Relaxed point defects in RhGeTe (Pbca)

Each is one defect in a periodic cell, named by the atoms that it adds and removes. Nearby atoms may have rearranged, and its site needn't be the most stable one. Unless it was free, the lattice is the bulk crystal's, which may come from another functional.

One interstitial Te atom (Ge32Rh32Te33, charge +4), relaxed in r2SCAN:
97
Lattice="0 -12.846 0 0 -6.423 11.6115 -12.7806 -6.423 0" pbc="T T T"
Te -12.192 -15.892 0.574
Ge -11.091 -13.495 0.603
Ge -10.324 -17.835 0.767
Ge -5.402 -14.348 0.784
Ge -4.219 -11.132 0.783
Ge -10.639 -10.92 0.798
Ge -11.792 -7.903 0.801
Ge -5.419 -7.916 0.796
Ge -4.201 -4.709 0.788
Rh -12.773 -18.551 1.29
Rh -9.65 -15.406 1.282
Rh -6.377 -12.146 1.261
Rh -9.585 -8.875 1.298
Rh -3.281 -8.928 1.303
Rh -6.37 -5.71 1.29
Rh -0.025 -5.619 1.291
Rh -3.239 -2.499 1.264
Te -7.139 -16.089 2.027
Te -2.487 -12.894 1.999
Te -7.13 -9.668 2.026
Te -2.464 -6.444 2.004
Te -0.783 -3.193 2.017
Te -8.782 -12.839 2.077
Te -8.738 -6.529 2.128
Te -1.141 -9.869 2.526
Te -12.045 -19.302 3.795
Te -10.345 -16.074 3.829
Te -3.964 -16.077 3.762
Te -12.066 -12.903 3.774
Te -5.658 -12.872 3.778
Te -10.352 -9.655 3.788
Te -4.023 -9.636 3.845
Te -5.662 -6.436 3.797
Rh -9.577 -18.545 4.535
Rh -6.428 -15.337 4.519
Rh -0.051 -15.343 4.482
Rh -9.573 -12.14 4.508
Rh -3.194 -12.139 4.528
Rh -6.448 -8.907 4.536
Rh -3.201 -5.708 4.496
Rh -0.044 -8.892 4.632
Ge -1.027 -4.727 4.907
Ge -7.394 -17.554 5.003
Ge -8.592 -14.353 5.005
Ge -2.227 -14.363 4.983
Ge -7.394 -11.138 4.991
Ge -8.614 -7.936 5.008
Ge -2.229 -7.897 5.047
Ge -1 -11.224 5.109
Ge -11.8 -21.005 6.564
Ge -10.58 -17.773 6.619
Ge -4.209 -17.783 6.6
Ge -5.394 -14.584 6.607
Ge -10.591 -11.383 6.572
Ge -4.201 -11.372 6.623
Ge -5.422 -8.149 6.63
Ge -11.783 -14.562 6.679
Rh -12.778 -10.414 6.959
Rh -9.614 -20.02 7.073
Rh -12.759 -16.798 7.118
Rh -6.378 -16.789 7.078
Rh -9.601 -13.578 7.089
Rh -3.216 -13.59 7.082
Rh -6.38 -10.377 7.077
Rh -3.245 -7.147 7.099
Te -7.144 -19.258 7.816
Te -8.838 -16.052 7.826
Te -2.464 -16.07 7.793
Te -0.738 -12.857 7.834
Te -7.122 -12.846 7.816
Te -8.842 -9.655 7.793
Te -2.464 -9.635 7.83
Te -0.763 -6.412 7.792
Te -12.011 -22.493 9.288
Te -10.289 -19.226 9.565
Te -3.957 -19.25 9.583
Te -12.048 -16.045 9.589
Te -5.641 -16.039 9.566
Te -10.328 -12.856 9.564
Te -3.938 -12.833 9.582
Te -5.644 -9.618 9.557
Rh -9.532 -23.241 10.301
Rh -6.407 -19.992 10.309
Rh -9.555 -16.759 10.32
Rh -3.178 -16.776 10.313
Rh -6.399 -13.568 10.312
Rh -0.009 -13.57 10.304
Rh -3.186 -10.363 10.31
Rh -0.015 -7.146 10.309
Ge -8.523 -21.066 10.75
Ge -1.057 -17.857 10.687
Ge -7.369 -17.768 10.776
Ge -8.567 -14.561 10.788
Ge -2.23 -14.569 10.801
Ge -7.342 -11.361 10.78
Ge -1.026 -11.36 10.785
Ge -2.212 -8.155 10.777

One interstitial Te atom (Ge32Rh32Te33, charge +3, atomic moments summing to 0.8 μB), relaxed in r2SCAN:
97
Lattice="0 -12.846 0 0 -6.423 11.6115 -12.7806 -6.423 0" pbc="T T T"
Te -12.239 -15.853 0.609
Ge -11.096 -13.501 0.588
Ge -10.346 -17.813 0.76
Ge -5.403 -14.347 0.787
Ge -4.209 -11.139 0.791
Ge -10.623 -10.934 0.802
Ge -11.791 -7.909 0.793
Ge -5.428 -7.914 0.792
Ge -4.196 -4.714 0.794
Rh -12.738 -18.565 1.286
Rh -9.643 -15.394 1.268
Rh -6.372 -12.148 1.265
Rh -9.586 -8.875 1.293
Rh -3.294 -8.917 1.292
Rh -6.37 -5.709 1.29
Rh -0.017 -5.609 1.294
Rh -3.243 -2.502 1.261
Te -7.143 -16.087 2.029
Te -2.47 -12.907 2.007
Te -7.135 -9.664 2.028
Te -2.459 -6.457 2.007
Te -0.783 -3.189 2.022
Te -8.779 -12.835 2.084
Te -8.749 -6.517 2.112
Te -1.189 -9.896 2.561
Te -12.041 -19.295 3.794
Te -10.359 -16.078 3.821
Te -3.959 -16.074 3.758
Te -12.058 -12.901 3.774
Te -5.65 -12.869 3.777
Te -10.356 -9.658 3.785
Te -4.044 -9.645 3.832
Te -5.661 -6.435 3.794
Rh -9.574 -18.541 4.53
Rh -6.426 -15.336 4.518
Rh -0.047 -15.338 4.486
Rh -9.569 -12.136 4.517
Rh -3.185 -12.135 4.536
Rh -6.455 -8.902 4.54
Rh -3.198 -5.707 4.496
Rh -0.047 -8.893 4.637
Ge -1.021 -4.729 4.907
Ge -7.391 -17.551 4.998
Ge -8.597 -14.356 4.996
Ge -2.222 -14.36 4.985
Ge -7.39 -11.136 4.991
Ge -8.619 -7.933 5.002
Ge -2.238 -7.904 5.037
Ge -0.992 -11.215 5.115
Ge -11.799 -21.006 6.572
Ge -10.574 -17.772 6.616
Ge -4.206 -17.784 6.598
Ge -5.394 -14.584 6.606
Ge -10.589 -11.379 6.574
Ge -4.194 -11.369 6.625
Ge -5.423 -8.147 6.628
Ge -11.78 -14.564 6.675
Rh -12.775 -10.411 6.96
Rh -9.613 -20.019 7.068
Rh -12.752 -16.798 7.126
Rh -6.374 -16.791 7.078
Rh -9.599 -13.578 7.087
Rh -3.217 -13.592 7.084
Rh -6.377 -10.375 7.079
Rh -3.243 -7.149 7.094
Te -7.144 -19.257 7.819
Te -8.835 -16.052 7.824
Te -2.461 -16.073 7.796
Te -0.742 -12.857 7.832
Te -7.122 -12.846 7.811
Te -8.84 -9.654 7.79
Te -2.459 -9.633 7.833
Te -0.76 -6.413 7.788
Te -12.012 -22.501 9.302
Te -3.953 -19.256 9.582
Te -10.297 -19.231 9.553
Te -12.044 -16.05 9.592
Te -5.639 -16.041 9.57
Te -10.331 -12.858 9.559
Te -3.944 -12.833 9.58
Te -5.642 -9.62 9.56
Rh -9.53 -23.241 10.294
Rh -6.406 -19.993 10.309
Rh -9.553 -16.765 10.318
Rh -3.17 -16.784 10.316
Rh -6.406 -13.567 10.306
Rh -0.023 -13.57 10.295
Rh -3.184 -10.365 10.311
Rh -0.013 -7.157 10.3
Ge -8.528 -21.063 10.748
Ge -1.031 -17.848 10.697
Ge -7.369 -17.772 10.782
Ge -8.574 -14.562 10.784
Ge -2.24 -14.569 10.802
Ge -7.345 -11.361 10.784
Ge -1.024 -11.358 10.791
Ge -2.213 -8.154 10.78

Rh in place of one Ge atom (Ge31Rh33Te32, charge +1), loosely relaxed in r2SCAN:
96
Lattice="0 -12.846 0 0 -6.423 11.6115 -12.7806 -6.423 0" pbc="T T T"
Ge -10.576 -17.552 0.81
Ge -11.78 -14.337 0.806
Ge -5.399 -14.346 0.807
Ge -10.576 -11.139 0.812
Ge -4.189 -11.131 0.802
Ge -11.783 -7.928 0.802
Ge -5.395 -7.919 0.806
Ge -4.194 -4.708 0.804
Rh -12.761 -18.559 1.279
Rh -9.609 -15.343 1.291
Rh -12.759 -12.137 1.288
Rh -6.368 -12.135 1.287
Rh -9.606 -8.925 1.283
Rh -3.219 -8.92 1.277
Rh -6.373 -5.714 1.283
Rh -3.22 -2.496 1.275
Te -7.133 -16.084 2.025
Te -8.839 -12.872 2.017
Te -2.452 -12.871 2.009
Te -7.13 -9.659 2.023
Te -0.739 -9.66 2.027
Te -8.843 -6.449 2.017
Te -2.453 -6.447 2.012
Te -0.745 -3.24 2.02
Te -12.035 -19.287 3.782
Te -10.319 -16.055 3.818
Te -3.941 -16.066 3.767
Te -12.061 -12.881 3.784
Te -5.647 -12.864 3.778
Te -10.334 -9.651 3.776
Te -3.944 -9.648 3.771
Te -5.651 -6.441 3.777
Rh -9.561 -18.541 4.521
Rh -6.399 -15.338 4.521
Rh -0.024 -15.335 4.523
Rh -9.568 -12.138 4.525
Rh -3.177 -12.124 4.517
Rh -6.416 -8.909 4.525
Rh -3.185 -5.695 4.515
Rh -0.049 -8.9 4.559
Ge -7.376 -17.555 4.987
Ge -8.562 -14.337 4.992
Ge -2.207 -14.346 4.988
Ge -7.382 -11.131 4.984
Ge -1.01 -11.147 4.983
Ge -8.599 -7.917 4.997
Ge -2.23 -7.917 4.992
Ge -1.017 -4.696 4.98
Ge -11.794 -20.979 6.609
Ge -4.196 -17.784 6.611
Ge -10.574 -17.737 6.6
Ge -5.386 -14.588 6.607
Ge -4.188 -11.354 6.61
Ge -10.553 -11.334 6.611
Ge -5.427 -8.142 6.617
Rh -11.864 -14.31 6.681
Rh -9.615 -19.989 7.086
Rh -6.365 -16.793 7.08
Rh -12.757 -16.721 7.063
Rh -3.221 -13.574 7.081
Rh -9.521 -13.534 7.112
Rh -12.752 -10.363 7.071
Rh -6.375 -10.369 7.077
Rh -3.25 -7.161 7.073
Te -7.14 -19.256 7.828
Te -2.449 -16.054 7.822
Te -8.831 -16.048 7.837
Te -7.098 -12.833 7.831
Te -0.744 -12.825 7.816
Te -8.837 -9.619 7.832
Te -2.473 -9.624 7.83
Te -0.758 -6.414 7.809
Te -12.037 -22.476 9.575
Te -10.327 -19.263 9.594
Te -3.942 -19.259 9.586
Te -12.042 -16.084 9.586
Te -5.644 -16.05 9.58
Te -10.305 -12.832 9.6
Te -3.937 -12.839 9.59
Te -5.649 -9.623 9.577
Rh -9.555 -23.208 10.329
Rh -6.41 -19.994 10.327
Rh -9.558 -16.797 10.33
Rh -3.163 -16.792 10.321
Rh -6.407 -13.575 10.324
Rh -0.018 -13.579 10.32
Rh -3.175 -10.368 10.325
Rh -0.009 -7.17 10.296
Ge -8.587 -20.999 10.812
Ge -7.38 -17.789 10.806
Ge -0.987 -17.791 10.799
Ge -8.583 -14.588 10.806
Ge -2.196 -14.58 10.797
Ge -7.378 -11.358 10.805
Ge -1.005 -11.369 10.81
Ge -2.2 -8.158 10.793

Rh in place of one Ge atom (Ge31Rh33Te32, charge +3), loosely relaxed in r2SCAN:
96
Lattice="0 -12.846 0 0 -6.423 11.6115 -12.7806 -6.423 0" pbc="T T T"
Ge -10.572 -17.557 0.807
Ge -11.767 -14.341 0.794
Ge -5.388 -14.342 0.8
Ge -10.566 -11.131 0.799
Ge -4.188 -11.134 0.803
Ge -11.771 -7.93 0.813
Ge -5.384 -7.925 0.804
Ge -4.195 -4.722 0.807
Rh -12.758 -18.557 1.282
Rh -9.603 -15.345 1.29
Rh -12.745 -12.127 1.279
Rh -6.363 -12.136 1.286
Rh -9.596 -8.922 1.277
Rh -3.208 -8.928 1.287
Rh -6.371 -5.725 1.284
Rh -3.219 -2.508 1.287
Te -7.12 -16.101 2.02
Te -8.834 -12.874 2.009
Te -2.449 -12.881 2.017
Te -7.123 -9.662 2.022
Te -0.723 -9.666 2.024
Te -8.84 -6.455 2.014
Te -2.44 -6.456 2.021
Te -0.729 -3.252 2.035
Te -12.021 -19.298 3.777
Te -10.289 -16.065 3.786
Te -3.939 -16.082 3.772
Te -12.055 -12.894 3.816
Te -5.647 -12.867 3.774
Te -3.936 -9.66 3.771
Te -10.324 -9.645 3.77
Te -5.642 -6.452 3.777
Rh -9.557 -18.546 4.513
Rh -6.391 -15.345 4.52
Rh -0.022 -15.336 4.525
Rh -9.568 -12.136 4.518
Rh -3.184 -12.132 4.52
Rh -6.405 -8.912 4.526
Rh -3.171 -5.711 4.524
Rh -0.023 -8.953 4.558
Ge -7.37 -17.565 4.985
Ge -2.206 -14.352 4.995
Ge -8.551 -14.332 4.989
Ge -1.01 -11.185 4.967
Ge -7.383 -11.129 4.98
Ge -8.588 -7.921 5.001
Ge -2.213 -7.94 5.011
Ge -1.023 -4.694 4.992
Ge -11.797 -20.972 6.606
Ge -4.204 -17.788 6.608
Ge -10.584 -17.717 6.572
Ge -5.388 -14.593 6.606
Rh -11.883 -14.262 6.635
Ge -4.208 -11.362 6.607
Ge -10.561 -11.323 6.602
Ge -5.425 -8.146 6.618
Rh -0.003 -10.269 7.046
Rh -9.625 -19.981 7.084
Rh -6.378 -16.796 7.08
Rh -3.229 -13.57 7.083
Rh -9.533 -13.536 7.108
Rh -12.761 -10.356 7.075
Rh -6.386 -10.368 7.078
Rh -3.24 -7.171 7.087
Te -7.145 -19.261 7.828
Te -8.829 -16.044 7.828
Te -2.462 -16.047 7.828
Te -7.103 -12.836 7.832
Te -0.762 -12.815 7.821
Te -8.845 -9.613 7.835
Te -0.771 -6.392 7.84
Te -2.505 -9.636 7.854
Te -12.044 -22.462 9.576
Te -3.945 -19.253 9.595
Te -10.335 -19.243 9.582
Te -12.039 -16.032 9.563
Te -5.648 -16.041 9.579
Te -10.309 -12.817 9.604
Te -3.944 -12.838 9.594
Te -5.663 -9.62 9.585
Rh -9.56 -23.199 10.328
Rh -6.412 -19.99 10.325
Rh -9.557 -16.778 10.311
Rh -3.165 -16.791 10.323
Rh -6.407 -13.572 10.323
Rh -0.029 -13.568 10.327
Rh -3.181 -10.363 10.327
Rh -0.014 -7.167 10.316
Ge -8.586 -20.991 10.81
Ge -7.383 -17.781 10.806
Ge -0.994 -17.778 10.808
Ge -8.575 -14.575 10.803
Ge -2.201 -14.579 10.801
Ge -7.389 -11.363 10.809
Ge -1.03 -11.374 10.807
Ge -2.208 -8.153 10.813

Rh in place of one Ge atom (Ge31Rh33Te32, charge -1), loosely relaxed in r2SCAN:
96
Lattice="0 -12.846 0 0 -6.423 11.6115 -12.7806 -6.423 0" pbc="T T T"
Ge -10.581 -17.537 0.814
Ge -11.781 -14.33 0.801
Ge -5.395 -14.336 0.809
Ge -10.571 -11.127 0.821
Ge -4.185 -11.129 0.793
Ge -11.789 -7.906 0.812
Ge -5.407 -7.911 0.801
Ge -4.189 -4.7 0.818
Rh -3.232 -8.91 1.25
Rh -12.762 -18.539 1.281
Rh -9.605 -15.331 1.288
Rh -12.75 -12.125 1.285
Rh -6.363 -12.129 1.286
Rh -9.609 -8.908 1.294
Rh -6.374 -5.706 1.288
Rh -3.219 -2.48 1.282
Te -0.752 -9.642 1.949
Te -7.135 -16.075 2.028
Te -8.83 -12.862 2.024
Te -2.441 -12.849 2.023
Te -7.133 -9.652 2.025
Te -8.85 -6.431 2.028
Te -2.449 -6.439 2.006
Te -0.743 -3.221 2.024
Te -12.057 -19.239 3.807
Te -10.357 -16.043 3.802
Te -3.94 -16.046 3.781
Te -5.631 -12.856 3.783
Te -12.024 -12.804 3.774
Te -10.329 -9.62 3.785
Te -3.942 -9.642 3.759
Te -5.651 -6.427 3.78
Rh -0.079 -8.819 4.328
Rh -9.571 -18.532 4.536
Rh -6.42 -15.329 4.527
Rh -0.022 -15.312 4.526
Rh -9.557 -12.097 4.521
Rh -3.148 -12.091 4.536
Rh -6.41 -8.903 4.523
Rh -3.182 -5.68 4.511
Ge -2.213 -7.902 4.933
Ge -7.393 -17.543 4.993
Ge -8.597 -14.324 4.994
Ge -2.194 -14.314 4.992
Ge -7.368 -11.129 4.985
Ge -8.591 -7.905 4.997
Ge -0.992 -4.691 4.966
Ge -0.951 -10.999 5.061
Ge -11.786 -21.007 6.619
Ge -10.619 -17.81 6.64
Ge -4.193 -17.808 6.612
Rh -11.939 -14.608 6.61
Ge -5.408 -14.582 6.615
Ge -10.56 -11.359 6.617
Ge -4.178 -11.366 6.619
Ge -5.405 -8.156 6.613
Rh -9.599 -20.014 7.093
Rh -6.372 -16.803 7.079
Rh -9.581 -13.553 7.095
Rh -3.227 -13.598 7.085
Rh -12.742 -10.388 7.063
Rh -6.364 -10.376 7.079
Rh -3.215 -7.196 7.054
Rh -0.016 -10.516 7.26
Te -0.664 -6.524 7.746
Te -7.13 -19.269 7.826
Te -8.859 -16.064 7.83
Te -2.443 -16.089 7.811
Te -0.761 -12.917 7.845
Te -7.135 -12.841 7.825
Te -8.835 -9.638 7.835
Te -2.459 -9.669 7.859
Te -12.037 -22.477 9.576
Te -10.33 -19.253 9.601
Te -3.926 -19.268 9.566
Te -12.01 -16.036 9.643
Te -5.643 -16.045 9.575
Te -10.324 -12.825 9.595
Te -3.947 -12.836 9.588
Te -5.646 -9.621 9.585
Rh -9.554 -23.202 10.333
Rh -6.404 -19.989 10.324
Rh -3.162 -16.793 10.307
Rh -6.418 -13.566 10.322
Rh -0.025 -13.572 10.321
Rh -3.175 -10.365 10.34
Rh -0.013 -7.144 10.314
Rh -9.546 -16.783 10.353
Ge -8.59 -20.988 10.808
Ge -7.371 -17.781 10.805
Ge -0.988 -17.794 10.789
Ge -8.593 -14.57 10.806
Ge -2.207 -14.572 10.781
Ge -7.381 -11.352 10.807
Ge -0.984 -11.348 10.812
Ge -2.19 -8.157 10.795

Rh in place of one Ge atom (Ge31Rh33Te32, charge -3), loosely relaxed in r2SCAN:
96
Lattice="0 -12.846 0 0 -6.423 11.6115 -12.7806 -6.423 0" pbc="T T T"
Ge -10.58 -17.521 0.834
Ge -11.795 -14.324 0.826
Ge -5.408 -14.333 0.82
Ge -10.582 -11.099 0.803
Ge -4.189 -11.118 0.809
Ge -11.802 -7.906 0.801
Ge -5.402 -7.905 0.821
Ge -4.175 -4.7 0.823
Rh -12.76 -18.534 1.293
Rh -9.62 -15.311 1.315
Rh -12.743 -12.111 1.301
Rh -6.371 -12.118 1.297
Rh -9.614 -8.894 1.291
Rh -3.229 -8.906 1.281
Rh -6.362 -5.693 1.299
Rh -3.223 -2.479 1.285
Te -7.154 -16.063 2.05
Te -2.446 -12.852 2.02
Te -8.847 -12.838 2.039
Te -7.141 -9.639 2.038
Te -0.747 -9.638 2.007
Te -8.84 -6.422 2.029
Te -2.433 -6.432 2.025
Te -0.749 -3.218 2.028
Te -12.041 -19.27 3.779
Te -3.947 -16.058 3.78
Te -12.031 -12.861 3.839
Te -5.658 -12.855 3.791
Te -10.342 -9.634 3.789
Te -3.953 -9.645 3.785
Te -5.647 -6.424 3.793
Te -10.383 -16.046 3.852
Rh -9.559 -18.541 4.526
Rh -6.432 -15.32 4.546
Rh -0.032 -15.32 4.519
Rh -9.558 -12.094 4.547
Rh -3.181 -12.134 4.519
Rh -6.422 -8.897 4.537
Rh -0.108 -8.91 4.459
Rh -3.171 -5.687 4.523
Ge -7.39 -17.541 5.005
Ge -2.207 -14.34 4.996
Ge -7.376 -11.117 5.008
Ge -1.007 -11.116 4.989
Ge -8.606 -7.909 5.011
Ge -2.205 -7.92 5.004
Ge -0.98 -4.7 5.005
Ge -8.604 -14.314 5.055
Ge -11.797 -21.006 6.625
Ge -10.652 -17.797 6.585
Ge -4.192 -17.813 6.622
Ge -5.407 -14.579 6.633
Ge -10.567 -11.35 6.646
Ge -4.173 -11.377 6.629
Ge -5.413 -8.143 6.636
Rh -11.805 -14.691 6.836
Rh -9.614 -19.997 7.1
Rh -6.372 -16.797 7.091
Rh -3.227 -13.627 7.092
Rh -0.088 -10.611 7.108
Rh -12.742 -10.379 7.088
Rh -6.352 -10.37 7.091
Rh -3.225 -7.186 7.081
Rh -9.519 -13.468 7.157
Te -0.603 -6.529 7.736
Te -7.146 -19.252 7.848
Te -2.439 -16.103 7.832
Te -8.861 -16.014 7.825
Te -0.77 -12.953 7.871
Te -7.084 -12.825 7.853
Te -2.441 -9.673 7.85
Te -8.821 -9.615 7.859
Te -11.985 -15.959 9.457
Te -12.022 -22.466 9.595
Te -3.924 -19.26 9.58
Te -10.35 -19.225 9.597
Te -5.64 -16.032 9.59
Te -10.318 -12.788 9.615
Te -3.93 -12.837 9.603
Te -5.626 -9.604 9.588
Rh -6.413 -19.977 10.34
Rh -9.549 -16.756 10.336
Rh -3.156 -16.782 10.329
Rh -6.399 -13.551 10.344
Rh -0.032 -13.557 10.35
Rh -3.158 -10.368 10.345
Rh -0.018 -7.136 10.325
Rh -9.544 -23.181 10.361
Ge -8.604 -20.964 10.827
Ge -7.381 -17.767 10.813
Ge -0.975 -17.781 10.8
Ge -2.202 -14.567 10.815
Ge -8.594 -14.546 10.805
Ge -7.364 -11.331 10.819
Ge -0.956 -11.334 10.791
Ge -2.183 -8.16 10.795

Rh in place of one Ge atom (Ge31Rh33Te32, charge +2, atomic moments summing to 0.8 μB), loosely relaxed in r2SCAN:
96
Lattice="0 -12.846 0 0 -6.423 11.6115 -12.7806 -6.423 0" pbc="T T T"
Ge -10.573 -17.555 0.809
Ge -11.771 -14.339 0.8
Ge -5.395 -14.343 0.805
Ge -10.57 -11.135 0.806
Ge -4.19 -11.132 0.803
Ge -11.777 -7.928 0.811
Ge -5.389 -7.922 0.805
Ge -4.196 -4.713 0.805
Rh -12.76 -18.556 1.282
Rh -9.605 -15.344 1.29
Rh -12.752 -12.13 1.281
Rh -6.367 -12.134 1.286
Rh -9.601 -8.923 1.281
Rh -3.213 -8.923 1.284
Rh -6.371 -5.719 1.284
Rh -3.22 -2.501 1.28
Te -7.126 -16.091 2.023
Te -8.836 -12.873 2.015
Te -2.453 -12.874 2.013
Te -7.126 -9.658 2.024
Te -0.73 -9.66 2.024
Te -8.838 -6.452 2.015
Te -2.45 -6.448 2.013
Te -0.739 -3.244 2.026
Te -12.028 -19.293 3.781
Te -10.305 -16.062 3.801
Te -3.94 -16.074 3.769
Te -12.061 -12.887 3.801
Te -5.652 -12.866 3.776
Te -10.328 -9.651 3.774
Te -3.943 -9.655 3.771
Te -5.646 -6.447 3.777
Rh -9.558 -18.544 4.516
Rh -6.394 -15.342 4.521
Rh -0.022 -15.336 4.524
Rh -9.569 -12.142 4.525
Rh -3.186 -12.13 4.519
Rh -6.411 -8.912 4.528
Rh -3.178 -5.704 4.519
Rh -0.038 -8.934 4.555
Ge -7.372 -17.56 4.986
Ge -2.208 -14.35 4.991
Ge -8.557 -14.338 4.991
Ge -1.015 -11.172 4.972
Ge -7.384 -11.131 4.984
Ge -8.592 -7.919 4.998
Ge -2.225 -7.931 4.998
Ge -1.022 -4.693 4.988
Ge -11.793 -20.975 6.607
Ge -4.198 -17.786 6.61
Ge -10.577 -17.727 6.585
Ge -5.385 -14.59 6.606
Rh -11.877 -14.278 6.639
Ge -4.201 -11.358 6.61
Ge -10.555 -11.329 6.611
Ge -5.426 -8.146 6.619
Rh -9.617 -19.983 7.083
Rh -6.368 -16.794 7.078
Rh -12.771 -16.71 7.05
Rh -3.223 -13.571 7.083
Rh -9.529 -13.54 7.112
Rh -12.756 -10.358 7.074
Rh -6.383 -10.37 7.08
Rh -3.244 -7.167 7.079
Te -7.139 -19.257 7.827
Te -2.455 -16.05 7.827
Te -8.825 -16.049 7.833
Te -7.101 -12.837 7.833
Te -0.75 -12.819 7.818
Te -8.842 -9.613 7.835
Te -2.488 -9.63 7.84
Te -0.763 -6.4 7.829
Te -12.039 -22.469 9.577
Te -10.33 -19.255 9.588
Te -3.944 -19.256 9.589
Te -12.04 -16.055 9.574
Te -5.645 -16.046 9.58
Te -10.305 -12.827 9.604
Te -3.942 -12.837 9.592
Te -5.655 -9.621 9.582
Rh -9.557 -23.204 10.328
Rh -6.411 -19.991 10.326
Rh -9.557 -16.787 10.319
Rh -3.165 -16.791 10.324
Rh -6.408 -13.574 10.324
Rh -0.023 -13.572 10.325
Rh -3.178 -10.364 10.325
Rh -0.011 -7.168 10.31
Ge -8.586 -20.995 10.811
Ge -7.381 -17.785 10.805
Ge -0.991 -17.783 10.805
Ge -8.578 -14.582 10.805
Ge -2.2 -14.579 10.799
Ge -7.382 -11.359 10.808
Ge -1.018 -11.37 10.805
Ge -2.206 -8.155 10.803

Rh in place of one Ge atom (Ge31Rh33Te32, charge -2, atomic moments summing to 0.9 μB), loosely relaxed in r2SCAN:
96
Lattice="0 -12.846 0 0 -6.423 11.6115 -12.7806 -6.423 0" pbc="T T T"
Ge -10.584 -17.532 0.829
Ge -11.785 -14.33 0.816
Ge -5.397 -14.332 0.822
Ge -10.574 -11.121 0.832
Ge -4.187 -11.124 0.806
Ge -11.794 -7.912 0.822
Ge -5.408 -7.908 0.82
Ge -4.184 -4.7 0.827
Rh -12.763 -18.547 1.286
Rh -9.608 -15.325 1.309
Rh -12.75 -12.123 1.302
Rh -6.367 -12.124 1.298
Rh -9.612 -8.905 1.305
Rh -3.234 -8.907 1.26
Rh -6.37 -5.7 1.306
Rh -3.218 -2.48 1.291
Te -0.755 -9.65 1.938
Te -7.138 -16.067 2.046
Te -8.835 -12.854 2.043
Te -2.443 -12.849 2.03
Te -7.14 -9.647 2.041
Te -8.849 -6.427 2.038
Te -2.447 -6.436 2.02
Te -0.745 -3.225 2.039
Te -12.054 -19.242 3.81
Te -10.388 -16.044 3.831
Te -3.943 -16.044 3.791
Te -5.64 -12.852 3.796
Te -12.03 -12.834 3.807
Te -10.328 -9.626 3.799
Te -3.949 -9.644 3.773
Te -5.651 -6.427 3.797
Rh -0.119 -8.867 4.329
Rh -9.567 -18.533 4.541
Rh -6.429 -15.319 4.546
Rh -0.02 -15.313 4.533
Rh -9.561 -12.096 4.544
Rh -3.158 -12.105 4.539
Rh -6.416 -8.901 4.539
Rh -3.18 -5.677 4.527
Ge -7.395 -17.536 5.005
Ge -8.609 -14.321 5.035
Ge -2.192 -14.319 5.004
Ge -7.372 -11.125 5.006
Ge -8.598 -7.901 5.014
Ge -2.213 -7.908 4.958
Ge -0.986 -4.695 4.991
Ge -0.97 -11.025 5.057
Ge -11.79 -20.997 6.634
Ge -10.631 -17.793 6.632
Ge -4.192 -17.805 6.626
Rh -11.882 -14.618 6.585
Ge -5.406 -14.573 6.633
Ge -10.567 -11.352 6.639
Ge -4.17 -11.368 6.631
Ge -5.4 -8.148 6.628
Rh -9.602 -20.002 7.108
Rh -6.374 -16.794 7.092
Rh -3.22 -13.606 7.097
Rh -9.56 -13.506 7.135
Rh -12.743 -10.376 7.08
Rh -6.353 -10.37 7.092
Rh -3.209 -7.188 7.07
Rh -0.03 -10.527 7.232
Te -0.612 -6.531 7.745
Te -7.13 -19.256 7.841
Te -2.44 -16.093 7.826
Te -8.869 -16.04 7.837
Te -7.108 -12.831 7.849
Te -0.756 -12.922 7.864
Te -2.448 -9.661 7.858
Te -8.829 -9.627 7.851
Te -12.03 -22.471 9.59
Te -3.918 -19.258 9.578
Te -10.333 -19.248 9.611
Te -12.015 -16.032 9.622
Te -5.639 -16.038 9.588
Te -10.326 -12.817 9.613
Te -3.943 -12.834 9.6
Te -5.642 -9.618 9.599
Rh -6.404 -19.984 10.336
Rh -3.16 -16.787 10.322
Rh -6.41 -13.561 10.342
Rh -0.024 -13.566 10.339
Rh -3.17 -10.363 10.348
Rh -0.011 -7.147 10.332
Rh -9.55 -23.197 10.351
Rh -9.55 -16.777 10.361
Ge -8.592 -20.981 10.826
Ge -7.372 -17.774 10.816
Ge -0.981 -17.796 10.79
Ge -8.594 -14.563 10.817
Ge -2.204 -14.567 10.796
Ge -7.377 -11.348 10.824
Ge -0.976 -11.346 10.819
Ge -2.187 -8.156 10.805
